Relaxed structures from a DFT study of one Co atom on free-standing pristine monolayer GaS

They can include metastable forms and reference structures, such as a clean host or a free molecule. Learned potentials proposed many of the starting structures, and made any amorphous part.

A slab (CoGa32S32, net moment 3 μB), relaxed in r2SCAN+rVV10:
65
Lattice="14.3082 0 0 -7.1541 12.3913 0 0 0 19" pbc="T T F"
S 8.885 1.006 6.714
S 10.724 4.191 6.714
S 5.333 1.037 6.797
S 12.453 1.07 6.835
S -0.027 4.14 6.842
S 3.552 4.142 6.805
S 7.142 4.136 6.79
S 1.768 7.238 6.824
S 5.342 7.242 6.805
S -1.813 7.258 6.814
S 8.921 7.253 6.797
S -0.039 10.331 6.814
S 3.554 10.343 6.841
S -3.629 10.355 6.842
S 1.733 1.063 6.876
S 7.099 10.358 6.876
Ga 7.158 2.058 7.849
Ga 8.95 5.162 7.849
Ga -0.09 2.087 7.933
Ga 3.569 2.083 7.877
Ga 10.6 2.14 7.859
Ga -1.836 5.183 7.874
Ga 1.769 5.172 7.897
Ga 5.358 5.167 7.863
Ga -3.607 8.274 7.888
Ga -0.024 8.273 7.894
Ga 3.558 8.272 7.897
Ga 7.134 8.258 7.877
Ga -5.416 11.386 7.897
Ga -1.816 11.376 7.888
Ga 1.746 11.388 7.873
Ga 5.301 11.424 7.933
Ga 10.783 2.035 10.307
Ga 3.701 2.097 10.307
Ga 7.215 2.059 10.289
Ga 8.977 5.112 10.289
Ga -1.835 5.18 10.317
Ga 1.775 5.166 10.333
Ga 5.366 5.162 10.297
Ga 7.187 8.136 10.307
Ga -3.592 8.259 10.327
Ga -0.012 8.267 10.33
Ga 3.566 8.269 10.333
Ga -5.357 11.353 10.332
Ga -1.794 11.371 10.327
Ga 1.75 11.389 10.316
Ga -0.051 2.107 10.374
Ga 5.302 11.38 10.374
S 5.418 1.036 11.404
S 8.953 1.042 11.405
S 3.592 4.147 11.392
S 7.161 4.126 11.354
S 10.728 4.116 11.405
S -0.045 4.188 11.407
S -1.807 7.246 11.399
S 1.78 7.232 11.403
S 5.357 7.205 11.392
S 8.965 7.181 11.404
S -3.59 10.333 11.418
S -0.025 10.332 11.399
S 3.504 10.334 11.407
S 1.856 1.258 11.455
S 6.991 10.153 11.455
S 12.925 0.797 11.723
Co -6.526 12.027 12.286

A slab (CoGa32S32, net moment 3 μB), relaxed in r2SCAN+rVV10:
65
Lattice="14.3082 0 0 -7.1541 12.3913 0 0 0 19" pbc="T T F"
S -0.002 4.296 6.873
S 1.858 1.007 6.999
S 12.445 1.005 6.997
S 7.153 4.152 7.132
S -1.804 7.269 7.14
S 1.801 7.268 7.141
S -0.001 10.35 7.142
S 5.351 1.048 7.207
S 8.953 1.048 7.205
S 3.587 4.129 7.171
S 10.719 4.129 7.171
S 5.376 7.254 7.157
S 8.929 7.254 7.157
S -3.604 10.36 7.225
S 3.601 10.359 7.225
S 7.153 10.378 7.266
Ga -0.004 2.157 7.674
Ga 7.152 2.103 8.233
Ga -1.769 5.181 8.16
Ga 1.766 5.18 8.16
Ga 5.379 5.186 8.229
Ga 8.926 5.186 8.228
Ga -3.593 8.271 8.244
Ga -0.002 8.288 8.215
Ga 3.59 8.27 8.244
Ga 3.533 2.066 8.259
Ga 10.772 2.066 8.257
Ga 7.153 8.277 8.267
Ga -5.369 11.437 8.319
Ga -1.777 11.362 8.26
Ga 1.774 11.362 8.259
Ga 5.366 11.436 8.317
Ga -0.005 2.137 10.05
Ga -1.767 5.123 10.617
Ga 1.765 5.123 10.618
Ga 3.55 2.029 10.737
Ga 10.756 2.029 10.734
Ga 7.154 2.089 10.652
Ga 5.379 5.178 10.667
Ga 8.926 5.179 10.667
Ga -3.575 8.234 10.671
Ga 3.572 8.234 10.672
Ga -0.001 8.253 10.654
Ga 7.153 8.283 10.702
Ga -1.77 11.338 10.692
Ga 1.767 11.339 10.692
Ga -5.335 11.458 10.792
Ga 5.332 11.455 10.79
S -0.001 4.013 11.65
S 5.406 1.034 11.722
S 8.902 1.034 11.722
S 3.569 4.146 11.703
S 10.736 4.145 11.701
S -1.774 7.178 11.705
S 1.771 7.178 11.705
S -3.548 10.276 11.745
S 3.545 10.277 11.745
S 7.153 4.14 11.752
S 5.365 7.23 11.762
S 8.941 7.23 11.761
S -0.001 10.293 11.774
S 7.152 10.361 11.76
S 2.071 0.944 12.127
S 12.241 0.947 12.119
Co 0.003 1.573 12.111

A slab (CoGa32S32, net moment 1 μB), relaxed in r2SCAN+rVV10:
65
Lattice="14.3082 0 0 -7.1541 12.3913 0 0 0 19" pbc="T T F"
S 1.788 1.034 6.111
S 5.371 1.028 6.097
S 8.942 1.034 6.112
S 12.512 1.028 6.097
S 0 4.14 6.098
S 3.574 4.14 6.098
S 7.152 4.132 6.113
S 10.731 4.132 6.113
S -1.79 7.229 6.114
S 1.788 7.23 6.114
S 5.365 7.229 6.114
S 8.942 7.23 6.113
S -3.57 10.324 6.096
S 0 10.326 6.113
S 3.575 10.326 6.113
S 7.145 10.324 6.096
Ga -0.011 2.072 7.164
Ga 3.586 2.072 7.165
Ga 7.15 2.064 7.183
Ga 10.733 2.065 7.183
Ga -1.787 5.163 7.185
Ga 1.787 5.163 7.182
Ga 5.361 5.162 7.184
Ga 8.942 5.164 7.185
Ga -3.578 8.266 7.184
Ga -0.001 8.262 7.187
Ga 3.576 8.262 7.187
Ga 7.153 8.266 7.184
Ga -5.367 11.347 7.163
Ga -1.791 11.36 7.18
Ga 1.787 11.36 7.186
Ga 5.365 11.36 7.18
Ga -0.026 2.08 9.599
Ga 3.601 2.08 9.6
Ga 7.153 2.065 9.623
Ga 10.731 2.064 9.623
Ga -1.788 5.164 9.624
Ga 1.787 5.16 9.623
Ga 5.363 5.164 9.624
Ga 8.942 5.164 9.623
Ga -3.577 8.264 9.624
Ga -0.002 8.261 9.624
Ga 3.577 8.261 9.624
Ga 7.152 8.264 9.624
Ga -5.367 11.332 9.598
Ga -1.793 11.362 9.621
Ga 1.787 11.36 9.624
Ga 5.368 11.362 9.622
S 1.786 1.032 10.683
S 5.363 1.034 10.7
S 8.942 1.034 10.696
S 12.521 1.034 10.7
S -0.001 4.128 10.701
S 3.575 4.128 10.701
S 7.152 4.131 10.695
S 10.731 4.131 10.695
S -1.79 7.229 10.697
S 1.787 7.226 10.696
S 5.365 7.229 10.697
S 8.942 7.23 10.695
S -3.581 10.33 10.7
S -0.003 10.328 10.695
S 3.578 10.328 10.695
S 7.156 10.33 10.701
Co 1.757 0.99 12.904

A slab (CoGa32S32, net moment 3 μB), relaxed in r2SCAN+rVV10:
65
Lattice="14.3082 0 0 -7.1541 12.3913 0 0 0 19" pbc="T T F"
S -3.545 10.302 6.926
S 1.789 1.029 7.023
S 5.35 1.039 7.043
S 8.946 1.028 7.019
S 0.002 4.122 7.02
S 7.156 4.123 6.992
S 10.734 4.116 7.012
S -1.785 7.215 6.999
S 1.785 7.216 7.011
S 5.355 7.225 7.005
S 8.939 7.221 7.005
S -0.001 10.323 7.008
S 3.569 10.322 7.027
S 7.127 10.32 6.971
S 12.542 1.019 7.069
S 3.569 4.108 7.059
Ga -5.342 11.309 7.99
Ga 3.559 2.044 8.149
Ga 0.024 2.073 8.126
Ga 7.156 2.07 8.09
Ga 10.736 2.056 8.089
Ga -1.789 5.157 8.085
Ga 1.779 5.162 8.108
Ga 5.378 5.159 8.08
Ga 8.939 5.152 8.077
Ga -3.571 8.264 8.056
Ga -0.002 8.254 8.079
Ga 3.566 8.25 8.092
Ga 7.148 8.267 8.056
Ga -1.8 11.345 8.071
Ga 5.363 11.332 8.112
Ga 1.777 11.355 8.095
Ga -5.388 11.307 10.421
Ga 7.16 2.073 10.526
Ga 10.73 2.066 10.524
Ga -1.798 5.171 10.521
Ga 1.779 5.163 10.547
Ga 5.39 5.182 10.508
Ga 8.94 5.157 10.516
Ga 3.557 8.245 10.531
Ga -3.584 8.279 10.497
Ga -0.012 8.26 10.519
Ga 7.158 8.277 10.498
Ga 5.305 11.296 10.549
Ga -1.823 11.358 10.512
Ga 1.75 11.357 10.531
Ga 0.066 2.094 10.571
Ga 3.555 2.063 10.603
S 5.392 1.024 11.596
S 8.944 1.034 11.602
S 7.159 4.137 11.6
S 10.728 4.128 11.598
S -0.034 4.159 11.622
S 3.616 4.183 11.584
S -1.812 7.241 11.583
S 1.767 7.226 11.609
S 5.379 7.241 11.581
S 8.942 7.234 11.567
S -3.628 10.338 11.579
S -0.044 10.324 11.591
S 3.501 10.296 11.615
Co 0.313 0.063 11.736
S 12.454 0.967 11.692
S 7.003 10.243 11.776
S 1.922 1.374 12.074

A slab (CoGa32S32, net moment 3 μB), relaxed in r2SCAN+rVV10:
65
Lattice="14.3082 0 0 -7.1541 12.3913 0 0 0 19" pbc="T T F"
S 1.904 1.107 7.133
S 12.409 1.099 7.132
S 7.15 10.187 7.133
S 0.001 4.189 7.194
S -3.524 10.295 7.192
S 3.527 10.295 7.193
S 5.379 1.04 7.27
S 8.934 1.04 7.269
S 3.594 4.133 7.27
S 7.156 4.128 7.275
S 10.72 4.133 7.269
S -1.787 7.227 7.258
S 1.791 7.227 7.258
S 5.371 7.211 7.27
S 8.943 7.212 7.27
S 0.001 10.324 7.258
Co -7.146 12.384 7.556
Ga 7.157 2.066 8.346
Ga 0.003 2.204 8.296
Ga -1.795 5.163 8.323
Ga 1.799 5.163 8.323
Ga 5.371 5.159 8.347
Ga 8.943 5.159 8.346
Ga -3.578 8.252 8.323
Ga 0.002 8.259 8.33
Ga 3.582 8.251 8.323
Ga -5.24 11.285 8.299
Ga 5.246 11.286 8.297
Ga -1.782 11.363 8.324
Ga 1.785 11.363 8.323
Ga 3.59 2.069 8.357
Ga 10.725 2.068 8.355
Ga 7.157 8.246 8.357
Ga 0.002 2.099 10.745
Ga -5.331 11.338 10.748
Ga 5.337 11.339 10.746
Ga 3.586 2.067 10.782
Ga 7.157 2.066 10.784
Ga 10.728 2.067 10.781
Ga -1.781 5.157 10.766
Ga 1.786 5.157 10.766
Ga 5.37 5.159 10.784
Ga 8.942 5.159 10.784
Ga -3.576 8.266 10.767
Ga 0.002 8.259 10.764
Ga 3.581 8.266 10.766
Ga 7.156 8.251 10.782
Ga -1.793 11.354 10.767
Ga 1.797 11.354 10.766
S 1.776 1.022 11.799
S 12.537 1.022 11.799
S -1.787 7.226 11.833
S 1.792 7.226 11.832
S 0.002 10.325 11.833
S 7.156 10.341 11.799
S 5.367 1.024 11.852
S 8.947 1.024 11.852
S 0.002 4.139 11.864
S 3.572 4.131 11.853
S 7.157 4.128 11.867
S 10.741 4.13 11.852
S 5.362 7.231 11.853
S 8.951 7.231 11.853
S -3.565 10.318 11.868
S 3.57 10.319 11.865

A slab (CoGa32S32, net moment 3 μB), relaxed in r2SCAN+rVV10:
65
Lattice="14.3082 0 0 -7.1541 12.3913 0 0 0 19" pbc="T T F"
S 1.922 1.15 6.89
S 7.119 10.151 6.89
S 5.405 1.047 7.207
S 8.98 1.018 7.19
S 3.601 4.136 7.243
S 7.185 4.112 7.19
S 10.762 4.105 7.19
S 0.01 4.171 7.237
S 1.771 7.238 7.177
S 5.372 7.204 7.243
S 8.949 7.186 7.207
S -1.815 7.262 7.204
S -0.043 10.331 7.204
S 3.546 10.296 7.237
S 12.616 0.976 7.405
S -3.75 10.425 7.406
Ga -5.738 11.573 8.117
Ga 0.254 2.092 8.188
Ga 5.469 11.124 8.188
Ga 3.58 2.032 8.258
Ga 7.198 2.06 8.279
Ga 10.75 2.054 8.291
Ga 5.408 5.138 8.289
Ga 8.969 5.127 8.279
Ga -1.81 5.191 8.283
Ga 1.817 5.202 8.285
Ga 3.556 8.216 8.285
Ga -3.622 8.276 8.293
Ga -0.015 8.269 8.277
Ga 7.184 8.274 8.258
Ga -1.825 11.39 8.293
Ga 1.753 11.362 8.283
Co 13.998 0.178 9.5
Ga 3.58 2.032 10.742
Ga 7.199 2.06 10.721
Ga 10.751 2.053 10.708
Ga 5.408 5.138 10.712
Ga 8.969 5.126 10.721
Ga -1.81 5.191 10.717
Ga 1.817 5.202 10.716
Ga 3.557 8.216 10.716
Ga -3.622 8.276 10.707
Ga -0.015 8.269 10.722
Ga 7.184 8.274 10.742
Ga -1.824 11.39 10.707
Ga 1.753 11.362 10.716
Ga 0.255 2.092 10.811
Ga 5.469 11.123 10.812
Ga -5.737 11.573 10.883
S 12.617 0.976 11.594
S -3.75 10.425 11.594
S 5.406 1.048 11.793
S 8.98 1.018 11.81
S 3.601 4.136 11.758
S 7.185 4.112 11.81
S 10.762 4.104 11.81
S 0.01 4.171 11.762
S 1.771 7.238 11.823
S 5.372 7.204 11.757
S 8.949 7.185 11.793
S -1.815 7.262 11.796
S -0.043 10.331 11.796
S 3.547 10.296 11.763
S 1.923 1.149 12.109
S 7.12 10.151 12.11

A slab (CoGa32S32, net moment 3 μB), relaxed in r2SCAN+rVV10:
65
Lattice="14.3082 0 0 -7.1541 12.3913 0 0 0 19" pbc="T T F"
S 7.155 10.343 6.98
S 1.797 1.05 7.212
S 5.37 1.051 7.2
S 8.94 1.051 7.2
S 12.513 1.05 7.212
S 0.001 4.142 7.209
S 3.579 4.146 7.209
S 7.155 4.143 7.2
S 10.731 4.146 7.209
S -1.792 7.248 7.209
S 1.794 7.248 7.209
S 5.37 7.238 7.211
S 8.94 7.238 7.211
S -3.571 10.349 7.211
S 0.001 10.344 7.209
S 3.573 10.349 7.211
Ga 7.155 8.325 8.215
Ga -5.406 11.351 8.215
Ga 5.408 11.351 8.215
Ga 0.001 2.071 8.285
Ga 3.587 2.081 8.282
Ga 7.155 2.082 8.279
Ga 10.723 2.081 8.282
Ga -1.787 5.18 8.28
Ga 1.788 5.181 8.28
Ga 5.371 5.173 8.282
Ga 8.939 5.173 8.282
Ga -3.586 8.283 8.284
Ga 0.001 8.276 8.28
Ga 3.588 8.283 8.284
Ga -1.784 11.383 8.282
Ga 1.786 11.383 8.282
Co 7.155 10.341 9.5
Ga 0.001 2.071 10.714
Ga 3.587 2.081 10.717
Ga 7.155 2.082 10.719
Ga 10.723 2.081 10.717
Ga -1.787 5.18 10.718
Ga 1.788 5.18 10.718
Ga 5.371 5.173 10.717
Ga 8.938 5.173 10.717
Ga -3.586 8.283 10.714
Ga 0.001 8.276 10.718
Ga 3.588 8.283 10.715
Ga -1.784 11.383 10.717
Ga 1.786 11.383 10.717
Ga 7.155 8.326 10.786
Ga -5.406 11.351 10.784
Ga 5.408 11.351 10.784
S 1.797 1.05 11.787
S 5.37 1.052 11.798
S 8.94 1.052 11.798
S 12.513 1.05 11.787
S 0.001 4.142 11.789
S 3.579 4.147 11.79
S 7.155 4.143 11.798
S 10.731 4.146 11.79
S -1.792 7.248 11.789
S 1.794 7.248 11.789
S 5.369 7.237 11.788
S 8.941 7.237 11.788
S -3.571 10.349 11.788
S 0.001 10.344 11.79
S 3.573 10.349 11.788
S 7.155 10.343 12.02

A slab (CoGa32S32, net moment 3 μB), relaxed in r2SCAN+rVV10:
65
Lattice="14.3082 0 0 -7.1541 12.3913 0 0 0 19" pbc="T T F"
S 1.739 0.993 6.667
S 8.917 1.011 7.027
S 7.13 4.106 7.004
S 10.694 4.107 7.015
S -0.043 4.188 6.96
S -1.811 7.205 7.026
S 1.779 7.221 7.007
S 5.344 7.201 7.027
S 8.913 7.191 7.015
S -3.54 10.244 6.96
S -0.002 10.305 7.007
S 3.585 10.32 7.035
S 5.336 1.01 7.064
S 12.481 1.031 7.051
S 3.552 4.1 7.064
S 7.143 10.277 7.051
Ga 0.014 2.123 7.906
Ga -5.299 11.326 7.907
Ga 3.461 1.987 7.989
Ga 7.139 2.058 8.104
Ga 10.687 2.059 8.116
Ga -1.839 5.147 8.098
Ga 5.361 5.137 8.104
Ga 8.909 5.133 8.099
Ga 1.753 5.165 8.099
Ga -3.607 8.209 8.098
Ga -0.011 8.244 8.091
Ga 3.561 8.247 8.101
Ga 7.135 8.209 8.116
Ga -1.795 11.311 8.099
Ga 1.778 11.335 8.101
Ga 5.368 11.349 8.135
Co 1.643 0.938 9.042
Ga 7.111 2.049 10.532
Ga 10.714 2.045 10.549
Ga -1.815 5.108 10.532
Ga 1.739 5.13 10.527
Ga 5.339 5.117 10.532
Ga 8.908 5.132 10.543
Ga -3.629 8.249 10.532
Ga -0.023 8.237 10.53
Ga 3.546 8.231 10.54
Ga 7.137 8.24 10.549
Ga -1.832 11.316 10.527
Ga 1.757 11.331 10.54
Ga 5.343 11.335 10.564
Ga 0.21 1.87 10.749
Ga 3.264 1.873 10.695
Ga -5.42 11.622 10.749
S 5.291 1.008 11.531
S 3.527 4.063 11.531
S 8.906 1.008 11.604
S 12.507 1.009 11.609
S -0.026 4.069 11.581
S 7.121 4.101 11.624
S 10.699 4.107 11.619
S -1.822 7.198 11.578
S 1.756 7.195 11.606
S 5.335 7.192 11.604
S 8.916 7.196 11.619
S -3.634 10.318 11.581
S -0.035 10.299 11.606
S 3.543 10.296 11.614
S 7.137 10.31 11.609
S 1.79 1.023 12.333

A slab (CoGa32S32, net moment 3 μB), relaxed in r2SCAN+rVV10:
65
Lattice="14.3082 0 0 -7.1541 12.3913 0 0 0 19" pbc="T T F"
S 1.787 1.037 6.667
S 8.902 1.023 7.393
S 12.503 1.024 7.387
S -0.029 4.084 7.416
S 7.118 4.115 7.374
S 10.696 4.122 7.378
S -1.824 7.213 7.419
S 1.754 7.21 7.391
S 5.332 7.207 7.393
S 8.913 7.211 7.378
S -3.637 10.333 7.417
S -0.038 10.313 7.391
S 3.54 10.31 7.383
S 7.133 10.325 7.387
S 5.288 1.022 7.467
S 3.524 4.077 7.467
Ga 0.205 1.885 8.249
Ga -5.424 11.635 8.249
Ga 3.261 1.889 8.305
Ga 10.711 2.059 8.447
Ga 7.134 8.255 8.447
Ga 5.34 11.35 8.433
Ga 7.108 2.064 8.466
Ga -1.818 5.124 8.465
Ga 1.736 5.145 8.471
Ga 5.336 5.132 8.466
Ga 8.905 5.147 8.454
Ga 3.543 8.246 8.457
Ga -3.631 8.263 8.465
Ga -0.026 8.251 8.467
Ga -1.835 11.33 8.471
Ga 1.754 11.345 8.457
Co 1.641 0.954 9.954
Ga 7.137 2.073 10.894
Ga 10.686 2.074 10.88
Ga 8.907 5.148 10.898
Ga -1.84 5.162 10.898
Ga 1.752 5.181 10.898
Ga 5.359 5.153 10.894
Ga -3.608 8.225 10.898
Ga 7.134 8.226 10.88
Ga -0.013 8.259 10.906
Ga 3.559 8.263 10.896
Ga -1.796 11.326 10.898
Ga 1.776 11.35 10.896
Ga 5.367 11.365 10.862
Ga 3.46 2.003 11.012
Ga 0.015 2.137 11.09
Ga -5.3 11.344 11.09
S 5.336 1.025 11.936
S 12.481 1.047 11.946
S 3.55 4.117 11.936
S 7.143 10.294 11.946
S 8.916 1.027 11.97
S 7.128 4.121 11.994
S 10.692 4.123 11.981
S -0.045 4.203 12.036
S -1.813 7.22 11.971
S 1.777 7.236 11.99
S 5.342 7.216 11.97
S 8.912 7.207 11.981
S -3.542 10.259 12.036
S -0.004 10.32 11.99
S 3.584 10.335 11.962
S 1.739 1.01 12.333

A slab (CoGa32S32, net moment 3 μB), relaxed in r2SCAN+rVV10:
65
Lattice="14.3082 0 0 -7.1541 12.3913 0 0 0 19" pbc="T T F"
S 7.149 10.381 6.667
S 5.369 1.069 7.017
S 8.929 1.069 7.016
S -0.005 4.12 7.036
S 3.576 4.156 7.028
S 7.149 4.157 7.005
S 10.722 4.156 7.028
S -1.786 7.233 7.008
S 1.776 7.233 7.008
S -3.501 10.328 6.961
S 3.491 10.328 6.961
S -0.005 10.35 7.026
S 1.811 1.059 7.051
S 12.487 1.059 7.051
S 5.365 7.258 7.065
S 8.933 7.258 7.065
Ga -5.318 11.31 7.906
Ga 5.308 11.31 7.906
Ga 7.149 8.395 7.99
Ga -0.005 2.061 8.136
Ga 3.598 2.1 8.117
Ga 7.149 2.103 8.1
Ga 10.7 2.1 8.117
Ga -1.788 5.177 8.102
Ga 1.778 5.177 8.102
Ga 5.371 5.173 8.105
Ga 8.927 5.173 8.105
Ga -3.553 8.283 8.1
Ga -0.005 8.272 8.091
Ga 3.543 8.283 8.1
Ga -1.773 11.403 8.099
Ga 1.763 11.403 8.099
Co 7.149 10.493 9.041
Ga 7.149 2.104 10.544
Ga -1.794 5.198 10.541
Ga 1.784 5.198 10.541
Ga 5.378 5.202 10.533
Ga 8.92 5.202 10.533
Ga -3.576 8.313 10.528
Ga -0.005 8.286 10.531
Ga 3.566 8.313 10.528
Ga -1.818 11.402 10.533
Ga 1.808 11.402 10.533
Ga -0.005 2.09 10.565
Ga 3.572 2.083 10.55
Ga 10.726 2.083 10.55
Ga 7.149 8.621 10.695
Ga -5.636 11.267 10.75
Ga 5.626 11.267 10.75
S 5.385 7.298 11.532
S 8.913 7.298 11.532
S 1.779 1.049 11.61
S 12.519 1.049 11.61
S 5.365 1.065 11.619
S 8.933 1.065 11.619
S -0.005 4.168 11.615
S 3.578 4.168 11.605
S 7.149 4.167 11.625
S 10.72 4.168 11.605
S -1.797 7.266 11.607
S 1.787 7.266 11.607
S -3.614 10.372 11.581
S -0.005 10.363 11.578
S 3.603 10.372 11.581
S 7.149 10.322 12.333
